Relaxed structures: amorphous Sr0.8Lu0.2O1.1 on GaN

The learned potential PET-MAD made the insulator by melting and quenching. DFT then relaxed each cell, the stacks only partly.

A cell of the glass alone (10 Lu, 55 O and 40 Sr atoms), relaxed in r2SCAN:
105
Lattice="12.556 0.0888 0.297 0.0888 12.6339 -0.6322 0.297 -0.6322 12.6459" pbc="T T T"
O 5.401 7.732 -0.012
Sr 5.785 1.935 0.05
Sr 8.303 12.217 0.147
Lu 11.486 11.929 0.161
Sr 1.884 2.35 0.27
O 8.874 6.889 0.324
O 2.407 8.66 0.644
O 6.422 4.274 0.713
Sr 2.336 11.516 0.678
Sr 1.704 6.12 0.941
O 0.303 0.674 1.051
O 10.567 10.309 1.279
Sr 0.157 9.063 1.438
O 3.789 1.891 1.562
Sr 10.756 6.256 1.649
Sr 11.268 2.642 1.658
O 0.551 4.049 1.687
Sr 6.885 6.51 1.665
Lu 4.261 8.461 1.702
O 4.547 10.72 1.738
Sr 8.478 9.33 1.966
O 7.088 1.204 2.219
O 3.844 6.314 2.243
O 10.012 0.636 2.386
Sr 8.052 3.306 2.632
Sr 4.649 4.064 2.567
O 0.863 11.028 2.558
O 6.291 8.481 2.797
O 0.267 6.714 2.922
Sr 5.024 0.538 3.184
O 10.153 4.459 3.173
O 7.484 11.264 3.343
O 9.491 7.569 3.645
O 7.033 5.14 3.76
Lu 5.612 10.265 3.849
Lu 8.54 0.413 3.917
Sr 11.804 0.162 4.033
Lu 12.491 4.67 3.998
O 3.868 8.852 4.081
Sr 2.465 6.882 4.278
Sr 2.234 10.588 4.316
O 4.722 2.658 4.425
Sr 2.326 2.364 4.59
O 12.337 2.52 4.639
Lu 9.003 5.792 4.61
O 4.291 11.964 4.606
O 1.766 4.636 4.816
O 9.923 12.287 4.814
Sr 5.912 7.191 4.892
O 8.412 2.283 5.011
Sr 11.64 7.897 5.009
O 1.19 8.732 5.624
Sr 8.818 10.203 5.569
O 10.919 5.553 5.711
O 6.409 9.41 5.681
Sr 6.424 3.412 5.81
Sr 10.561 3.075 6.083
O 7.792 6.077 6.473
O 1.81 11.923 6.516
O 4.103 6.675 6.555
Sr 3.257 8.884 6.806
O 10.547 9.037 6.803
Lu 3.631 0.191 7.033
O 2.803 2.123 6.985
Sr 2.73 4.641 7.151
Sr 8.756 0.797 7.346
Sr 12.622 10.195 7.52
Sr 9.791 6.961 7.726
O 6.65 1.978 7.751
O 8.151 11.39 7.825
Sr 6.215 9.999 7.873
Sr 0.686 1.535 8.076
O 4.469 11.667 8.056
O 10.794 1.773 8.23
Sr 5.931 6.314 8.277
O 1.92 9.661 8.709
O 4.529 4.318 8.929
O 1.313 3.767 8.953
Lu 2.806 11.494 9.368
Lu 6.395 3.164 9.453
O 6.218 8.36 9.504
Sr 6.405 0.191 9.69
O 9.773 7.895 9.832
Lu 3.099 2.889 9.873
Sr 9.01 10.214 9.863
O 2.041 0.936 10.163
O 7.074 5.047 10.207
Sr 10.226 1.265 10.6
O 7.95 2.04 10.563
O 5.002 2.119 10.658
Sr 2.166 8.483 10.914
Sr 7.746 7.269 11.107
O 3.522 10.6 11.079
O 6.927 11.742 11.065
O 10.495 11.731 11.142
Sr 12.739 4.425 11.26
O 2.66 3.93 11.686
Sr 8.676 4.052 11.794
Sr 5.021 4.954 11.79
Sr 5.745 9.725 11.753
Sr 10.883 8.136 11.883
O 0.507 9.683 11.903
O 10.889 3.038 12.154
O 8.291 9.315 12.216
O 12.599 6.479 12.543

A cell of the glass alone (10 Lu, 55 O and 40 Sr atoms), relaxed in r2SCAN:
105
Lattice="12.7807 0.235 0.091 0.235 12.3309 -0.3476 0.091 -0.3476 12.7551" pbc="T T T"
O 1.323 6.648 -0.162
Sr 9.549 8.9 0.126
O 2.609 9.925 0.406
O 0.415 1.097 0.525
Sr 5.512 3.314 0.518
O 11.005 4.702 0.525
Lu 3.295 6.273 0.64
Sr 11.499 11.818 0.563
O 3.792 0.846 0.999
Lu 7.225 6.52 1.014
O 3.21 4.243 1.136
O 5.275 7.31 1.085
Sr 0.585 8.727 1.073
O 5.791 10.83 1.158
O 9.268 11.068 1.153
O 10.02 1.738 1.264
Sr 1.996 12.013 1.543
Sr 8.997 3.846 1.682
Sr 12.766 5.779 1.748
O 6.87 1.731 1.957
O 8.491 7.862 1.998
Sr 4.144 9.241 2.187
O 12.665 10.921 2.418
Lu 5.224 0.417 2.499
O 6.734 4.889 2.51
O 2.813 7.078 2.637
Sr 12.12 2.25 2.688
Sr 7.415 9.888 2.9
O 12.135 7.719 3.049
Sr 9.026 0.651 3.29
Sr 2.509 3.421 3.421
O 12.709 4.312 3.71
Sr 5.169 6.365 3.74
Sr 10.832 9.733 3.725
O 1.444 1.269 3.765
O 4.604 2.172 3.812
Lu 6.423 3.188 3.787
O 5.347 11.634 4.039
O 5.588 8.59 4.131
Sr 1.298 8.178 4.371
Sr 0.496 11.654 4.447
O 11.164 1.136 4.548
O 8.91 11.204 4.532
O 2.702 10.388 4.702
O 7.948 2.24 4.814
Sr 11.461 6.068 4.84
O 5.957 4.543 5.415
Lu 4.729 9.95 5.417
Sr 3.187 0.763 5.508
O 12.253 10.013 5.727
Sr 12.783 2.72 5.812
O 2.623 3.489 5.84
Sr 6.754 0.267 6.018
O 0.406 6.779 6
Sr 10.127 0.266 6.52
Lu 4.548 3.533 6.62
Sr 8.26 3.869 6.593
O 9.902 5.683 6.671
O 0.93 0.463 7.01
O 6.023 10.773 6.97
O 5.003 1.613 7.113
Sr 1.583 10.329 7.134
Sr 1.68 5.293 7.203
O 3.753 8.992 7.175
O 10.428 2.433 7.576
Sr 11.783 8.234 7.644
O 12.78 4.126 7.825
O 8.188 0.612 8.113
Lu 10.763 4.546 8.311
O 4.405 4.574 8.421
Sr 8.03 10.715 8.468
Sr 4.186 6.999 8.578
Lu 5.145 9.794 8.7
O 9.815 9.253 8.752
Sr 0.181 1.887 8.932
Sr 8.678 7.151 8.916
O 0.468 9.358 8.95
O 6.402 8.136 8.991
O 8.529 4.276 9.061
Sr 5.728 1.102 9.448
Lu 9.257 1.916 9.518
O 2.084 6.086 9.489
O 10.953 6.289 9.605
O 6.058 11.222 10.042
Sr 11.362 10.432 10.111
O 11.004 3.309 10.201
Lu 3.321 4.322 10.239
O 3.937 9.009 10.281
Sr 6.609 4.201 10.487
O 1.495 3.151 10.603
O 7.551 1.93 10.831
Sr 12.943 5.414 10.76
Sr 1.722 8.321 10.756
O 10.216 0.39 10.865
O 4.533 2.686 11.015
Sr 9.673 5.066 11.387
O 4.512 5.707 11.37
Sr 5.773 7.818 11.445
O 8.044 6.999 11.75
Sr 4.518 10.871 11.968
Sr 11.527 2.155 12.178
O 11.908 9.349 12.198
Sr 2.496 2.038 12.481
Sr 8.243 0.33 12.632
O 7.713 4.304 12.679

A cell of the glass alone (10 Lu, 55 O and 40 Sr atoms), relaxed in r2SCAN:
105
Lattice="12.7296 0.064 0.0247 0.064 12.6634 -0.1016 0.0247 -0.1016 12.4664" pbc="T T T"
O 6.741 7.275 0.009
Sr 11 1.79 0.345
O 2.925 3.516 0.32
O 0.377 -0.001 0.399
O 6.317 4.096 0.437
O 9.311 3.897 0.792
Sr 6.017 9.352 0.909
Lu 7.665 5.657 1.105
O 9.595 6.903 1.069
Sr 2.304 10.844 1.146
Sr 7.354 1.986 1.371
O 9.506 0.565 1.591
Sr 1.53 1.952 1.573
Sr 12.18 8.133 1.706
Sr 8.737 11.076 1.876
Sr 4.442 4.028 2.179
Sr 12.365 11.756 2.435
O 11.86 2.184 2.585
O 10.647 9.898 2.664
O 5.684 2.189 3.007
Sr 10.628 4.423 2.963
O 7.27 6.063 3.097
O 7.154 9.679 3.098
O 1.203 9.756 3.15
O 1.823 0.036 3.169
Sr 9.047 7.833 3.258
Lu 10.056 1.03 3.59
O 2.575 3.065 3.631
O 11.434 6.936 3.699
O 8.52 12.38 4.148
Sr 4.01 1.043 4.216
O 4.22 11.154 4.234
O 9.386 2.802 4.335
Sr 0.493 2.038 4.622
Lu 2.156 11.175 4.588
O 11.613 12.678 4.632
Lu 6.78 10.98 4.747
Sr 4.235 8.575 4.805
Sr 7.105 2.32 4.957
O 12 4.243 5.006
Sr 0.357 8.501 5.141
Sr 10.336 10.471 5.063
Sr 2.048 4.913 5.197
Sr 6.815 6.019 5.496
Lu 11.232 6.231 5.675
O 3.924 6.397 5.836
O 9.235 5.361 5.857
O 6.003 0.394 5.977
O 2.471 9.46 6.14
O 5.691 9.661 6.126
Lu 10.379 3.37 6.22
O 8.297 10.366 6.169
O 2.102 12.539 6.313
O 12.659 10.554 6.363
O 6.176 3.892 6.499
O 0.546 6.38 6.463
O 10.731 8.2 6.451
Lu 12.275 12.634 6.765
O 12.133 2.117 6.926
Sr 4.555 11.565 6.996
Sr 8.447 12.59 7.053
O 2.201 3.964 7.405
O 8.886 2.316 7.475
Sr 4.412 4.902 7.806
Sr 2.334 7.393 7.792
Lu 1.718 10.698 7.838
O 10.896 4.731 7.91
Sr 7.047 9.337 7.877
O 10.586 12.099 7.883
Sr 7.962 4.457 8.048
O 7.269 6.908 8.077
Sr 5.985 1.765 8.194
Lu 0.284 4.697 8.159
Sr 11.237 9.767 8.156
Sr 1.883 1.719 8.467
Sr 9.716 6.791 8.455
O 0.584 12.339 8.738
O 6.778 11.86 8.805
O 3.523 10.541 8.986
Sr 11.001 1.992 9.091
O 0.832 9.256 9.145
O 4.038 1.274 9.395
O 0.765 6.298 9.442
O 6.104 3.838 9.559
O 3.861 6.675 9.676
O 0.301 3.318 9.868
O 10.748 8.329 10.145
Sr 6.181 6.199 10.338
O 8.753 5.548 10.449
Sr 4.923 11.957 10.489
Sr 3.128 8.868 10.645
Lu 12.734 7.907 10.694
Sr 0.134 11.31 10.84
Sr 8.24 12.249 10.795
O 9.656 1.47 10.908
Sr 8.009 3.23 11.126
Sr 1.677 4.878 11.245
Sr 4.748 2.736 11.309
O 6.488 1.07 11.692
Sr 8.865 8.149 11.694
Sr 10.657 5.295 11.859
O 0.897 9.319 12.075
O 7.904 10.268 12.191
O 12.723 6.44 12.3
O 4.18 10.266 12.252

A cell of the glass alone (10 Lu, 55 O and 40 Sr atoms), relaxed in r2SCAN:
105
Lattice="12.6956 -0.3861 -0.178 -0.3861 12.8903 0.1141 -0.178 0.1141 12.3707" pbc="T T T"
Sr 0.369 4.808 0.034
O 4.044 5.549 0.097
O 9.913 1.336 0.306
Sr 11.005 7.249 0.308
O -0.021 11.936 0.416
Sr 8.984 11.916 0.404
Sr 2.589 7.615 0.699
Sr 2.185 11.186 0.73
Sr 6.398 2.468 0.852
Sr 6.256 6.293 1.105
O 4.055 1.457 1.158
O 10.946 4.943 1.251
O 1.182 3.247 1.65
Sr 11.49 10.138 1.914
Sr 3.576 4.069 2.107
O 5.933 8.487 2.185
O 1.394 9.148 2.209
O 6.036 4.305 2.42
O 10.219 8.138 2.524
O 9.434 11.355 2.704
O 7.076 1.313 2.778
Sr 1.891 1.272 2.93
Sr 8.179 9.209 2.935
Sr 9.426 1.12 3.074
Sr 12.13 3.435 3.116
O 2.474 11.913 3.089
Sr 5.081 0.033 3.224
Sr 9.68 5.681 3.32
O 12.295 0.975 3.659
O 3.301 5.754 3.841
Lu 1.625 10.212 3.925
Sr 1.272 6.944 4.18
Sr 4.704 7.671 4.225
Sr 6.314 2.99 4.302
O 11.636 6.38 4.326
O 3.862 2.136 4.404
O 9.958 3.343 4.366
O 12.298 9.889 4.381
Sr 10.746 11.849 4.792
O 8.62 7.572 4.858
Lu 10.78 8.292 4.875
O 2.723 8.88 5.061
O 0.769 4.407 5.227
O 9.176 0.587 5.477
O 5.284 12.037 5.522
Sr 2.951 4.01 5.69
Sr -0.102 2.125 6.133
O 9.926 9.907 6.177
Lu 9.334 2.631 6.345
O 7.445 3.651 6.33
Sr 11.904 5.333 6.418
O 5.582 8.051 6.405
Sr 7.578 9.444 6.431
Lu 7.279 0.069 6.609
Sr 3.74 0.652 6.551
Sr 7.564 6.09 6.563
Sr 4.138 10.174 6.664
O 11.823 7.825 6.882
O 11.941 12.368 6.969
Sr 0.034 10.454 7.263
O 1.984 2.223 7.383
O 9.732 5.772 7.53
O 11.138 3.021 7.627
O 5.7 0.939 7.77
O 2.337 11.501 7.796
O 7.334 11.325 7.931
Sr 9.798 11.818 7.95
O 8.522 1.333 7.998
Lu 10.081 7.894 8.148
O 7.932 7.979 8.352
Sr 6.741 2.958 8.61
Sr 1.167 0.265 8.898
Sr 5.494 7.805 8.853
O 0.137 5.713 8.962
Sr 0.832 3.513 9.14
O 5.774 5.37 9.076
O 4.591 9.983 9.105
Lu 10.704 4.726 9.17
O 10.437 9.775 9.166
Sr 5.702 12.148 9.663
Sr 9.991 1.669 9.762
O 8.859 3.847 9.855
Sr 0.194 7.846 9.908
O 0.605 10.403 9.883
Lu 2.757 10.624 9.89
O 11.456 -0.253 10.004
Sr 7.938 6.089 10.137
O 10.421 6.793 10.093
Sr 8.272 9.532 10.4
O 11.556 3.307 10.728
O 1.56 1.96 10.805
O 5.024 2.667 10.807
Lu 11.565 10.723 10.799
Lu 5.073 4.736 10.946
O 3.248 12.397 10.89
O 6.636 7.838 11.277
Lu 3.454 1.475 11.479
O 6.958 11.262 11.522
O 3.04 9.527 11.749
O 6.904 4.695 11.954
Sr 12.33 1.151 12.108
O 0.362 7.253 12.15
O 10.096 9.88 12.123
Sr 9.37 3.719 12.23
Sr 5.41 9.602 12.296

A cell of the glass alone (10 Lu, 55 O and 40 Sr atoms), relaxed in r2SCAN:
105
Lattice="12.6856 -0.3611 -0.3813 -0.3611 12.6072 0.1544 -0.3813 0.1544 12.3212" pbc="T T T"
O 8.172 0.451 -0.003
Sr 11.01 8.59 0.303
Sr 8.039 10.577 0.259
O 11.923 1.142 0.383
Lu 4.459 3.925 0.372
O 12.108 4.288 0.403
O 0.39 7.637 0.421
Sr 5.766 0.693 0.519
O 5.563 10.953 0.549
O 3.302 2.177 0.589
O 10.465 11.045 0.963
O 3.627 5.557 1.226
O 5.904 3.004 1.614
Sr 10.335 5.653 1.72
O 7.711 5.736 1.824
Sr 1.346 5.889 1.855
Sr 3.877 9.95 1.922
Sr 9.676 0.636 1.958
O 9.535 3.156 2.046
Sr 11.994 2.877 2.443
Lu 7.572 3.831 2.584
O 10.365 7.946 2.562
O 7.926 10.402 2.664
Sr 0.138 12.432 2.678
Sr 7.645 7.994 2.869
O 4.619 12.333 2.947
Sr 3.768 1.921 2.968
O 5.272 8.478 2.986
Sr 4.466 6.285 3.264
Sr 10.217 10.19 3.413
O 12.216 5.052 3.509
O 11.799 0.742 3.586
Lu 6.551 11.667 3.589
O 2.291 7.158 3.684
O -0.106 10.441 3.897
Sr 0.068 8.093 3.991
O 2.316 0.331 4.118
O 8.404 0.381 4.106
O 2.64 3.624 4.322
O 7.008 4.043 4.604
O 7.933 7.932 5.206
Lu 3.73 12.163 5.229
Sr 4.616 8.704 5.287
O 5.725 10.965 5.337
Sr 1.575 5.526 5.365
Sr 10.605 0.253 5.545
O 5.135 1.411 5.61
Sr 4.653 3.796 5.611
Sr 7.585 1.965 5.745
Sr 1.435 1.85 5.829
Sr 11.132 4.437 5.839
O 4.777 6.238 5.775
O 2.909 10.218 5.759
O 10.07 10.358 6.03
Sr 0.658 11.095 6.076
Sr 7.263 5.924 6.19
Sr 10.101 7.892 6.213
Sr 7.654 9.975 6.338
O -0.272 7.422 6.39
O 10.001 2.35 6.703
O 0.542 3.899 7.002
O 9.284 5.168 7.241
O 2.649 12.6 7.249
O -0.129 0.367 7.385
O 5.485 8.942 7.835
O 4.2 3.855 7.947
Sr 4.745 1.329 8.023
Sr 4.503 6.556 8.078
Sr 3.458 10.383 8.059
O 7.238 2.221 8.236
Lu 0.6 7.916 8.238
O 8.891 8.65 8.218
Sr 11.953 2.045 8.293
O 0.983 9.968 8.532
Lu 9.203 3.275 8.551
Sr 10.552 10.421 8.622
O 2.333 6.949 8.838
Sr 2.02 4.312 8.977
O 6.814 6.489 8.976
Lu 7.016 8.522 9.163
Sr 9.519 6.357 9.349
Sr 1.081 12.517 9.273
Sr 6.129 4.114 9.416
O 11.927 7.385 9.428
O 11.06 4.243 9.638
O 4.827 11.91 9.745
O 1.35 2.156 9.789
Sr 7.813 0.391 9.878
O 10.024 1.45 9.864
O 8.253 4.247 10.325
O 8.95 11.129 10.379
O 4.781 5.168 11.049
Lu 12.095 5.673 10.96
O -0.646 11.557 10.956
Sr 0.652 9.491 11.086
Lu 4.769 10.266 11.108
O 6.365 8.833 11.157
O 1.325 5.195 11.255
Sr 3.017 6.893 11.373
Lu 10.475 12.323 11.458
Sr 9.844 3.105 11.728
Sr 7.125 6.262 11.741
O 2.968 9.411 11.679
O 9.532 6.807 11.781
Sr 0.771 2.866 11.965

A cell of the glass alone (10 Lu, 55 O and 40 Sr atoms), relaxed in r2SCAN:
105
Lattice="12.5112 -0.0055 0.1534 -0.0055 12.8892 -0.1009 0.1534 -0.1009 12.4845" pbc="T T T"
Sr 2.129 8.648 0.039
O 1.462 11.444 0.002
O 10.78 11.385 0.083
O 5.373 6.556 0.247
Sr 3.904 11.593 0.531
O 8.318 9.353 0.576
Sr 12.123 6.638 0.839
O 4.529 9.372 1.047
Sr 7.723 2.273 1.235
O 0.032 4.342 1.342
Lu 10.34 9.573 1.293
Sr 4.287 2.173 1.372
O 12.263 0.83 1.546
Sr 9.876 0.064 1.847
Lu 0.36 11.623 1.89
O 2.532 6.98 1.952
O 10.328 7.548 2.049
O 0.782 9.43 2.039
Lu 4.605 7.54 2.11
Sr 6.729 10.589 2.219
O 4.646 12.727 2.344
Lu 11.839 2.66 2.517
O 3.621 4.105 2.486
O 9.769 2.549 2.675
O 7.804 12.622 2.832
Lu 8.456 7.154 2.972
O 10.911 10.915 3.037
O 6.294 2.441 3.144
Sr 1.583 4.967 3.144
O 6.371 6.88 3.166
Lu 1.776 8.366 3.53
O 1.464 12.304 3.487
O 8.442 9.116 3.628
Sr 5.525 4.651 3.749
Lu 6.036 0.425 3.993
O 3.95 8.598 3.956
O 0.255 3.147 4.202
O 0.401 6.894 4.435
Sr 3.509 11.271 4.381
Sr 10.69 8.449 4.539
O 6.038 11.09 4.562
Sr 8.347 2.762 4.692
O 9.245 6.388 4.76
Sr 8.757 11.427 4.778
Sr 1.966 1.457 4.977
Sr 6.515 8.72 5.074
Sr 12.372 11.358 5.318
O 1.615 9.419 5.396
O 4.311 0.542 5.524
Sr 11.214 4.839 5.533
O 6.576 4.04 5.733
O 7.359 0.835 5.843
O 10.413 12.379 6.301
Sr 3.727 8.645 6.446
Lu 0.419 7.633 6.479
O 1.463 12.527 6.531
Sr 5.321 2.389 6.756
Sr 7.793 5.617 6.786
O 11.636 9.299 6.807
O 7.885 9.981 6.781
O 9.602 3.613 6.867
O 5.756 7.224 6.907
Sr 6.321 11.817 6.993
Sr 9.179 1.18 7.413
O 3.964 10.859 7.426
O 2.732 2.194 7.473
Lu 3.391 0.104 7.618
O 11.789 6.083 7.557
O 2.045 7.605 7.787
Sr 1.21 10.478 7.972
Sr 9.952 10.635 8.115
Sr 0.525 1.09 8.3
Sr 7.22 8.35 8.523
O 5.303 0.804 8.614
Sr 4.089 6.608 8.863
Sr 10.352 4.783 9.006
O 8.695 12.727 9.234
O 8.216 6 9.487
O 2.423 0.001 9.561
O 11.97 11.604 9.593
Sr 0.501 7.246 9.779
O 5.136 8.522 9.773
Sr 3.972 10.597 9.832
Sr 3.759 2.443 9.862
O 8.892 9.277 9.916
O 4.521 4.662 10.053
O 1.669 9.453 10.204
O 12.107 2.128 10.389
Sr 6.735 0.638 10.65
Sr 10.507 0.407 10.846
O 11.323 5.711 11.023
Sr 6.556 4.856 11.072
Sr 9.602 7.471 11.179
Lu 12.548 10.494 11.306
Sr 0.471 4.001 11.433
Sr 8.433 11.039 11.377
O 5.865 11.311 11.41
O 1.754 6.308 11.518
Sr 1.245 0.745 11.705
Sr 6.232 8.608 11.819
O 2.677 2.587 12.011
O 11.724 8.625 12.03
O 6.134 2.628 12.062
O 8.681 0.506 12.325
Sr 3.518 5.01 12.484
